Relaxed structures from a DFT study of gaseous GeH2(NMe2); name: (dimethylamido)dihydridogermanium

They can include metastable forms and fragments. An ion may have rearranged or come apart. Learned potentials proposed many of the starting structures.

The neutral form of GeH2(NMe2) (2 C, 1 Ge, 8 H and 1 N atoms, doublet), relaxed in ωB97X-D3(BJ):
12
pbc="F F F"
Ge -1.8 -0.038 0.596
H -1.822 0.601 2.008
H -2.624 0.817 -0.401
C 0.262 -0.038 -1.372
N -0.062 0.117 0.031
C 1.024 -0.246 0.918
H 0.531 -1.073 -1.628
H 1.113 0.602 -1.633
H -0.586 0.26 -1.991
H 0.729 -0.098 1.959
H 1.898 0.388 0.72
H 1.336 -1.293 0.792

The cation of GeH2(NMe2) (2 C, 1 Ge, 8 H and 1 N atoms, charge +1, singlet), relaxed in ωB97X-D3(BJ):
12
pbc="F F F"
Ge -1.657 0.439 0.597
H -1.855 0.493 2.095
H -2.711 0.721 -0.451
C 0.254 -0.066 -1.4
N -0.078 0.02 0.028
C 1.039 -0.278 0.934
H 0.596 -1.077 -1.632
H 1.053 0.643 -1.629
H -0.616 0.166 -2.014
H 0.725 -0.197 1.975
H 1.852 0.427 0.75
H 1.396 -1.292 0.747

The anion of GeH2(NMe2) (2 C, 1 Ge, 8 H and 1 N atoms, charge -1, singlet), relaxed in ωB97X-D3(BJ):
12
pbc="F F F"
Ge -1.303 1.155 -0.978
H -0.195 2.036 -1.746
H -1.154 -0.09 -2.026
C -0.661 -0.541 1.193
N -0.053 0.452 0.345
C 1.202 -0.037 -0.165
H -1.62 -0.176 1.573
H -0.856 -1.503 0.669
H -0.018 -0.779 2.059
H 1.086 -0.949 -0.789
H 1.897 -0.291 0.657
H 1.674 0.724 -0.791
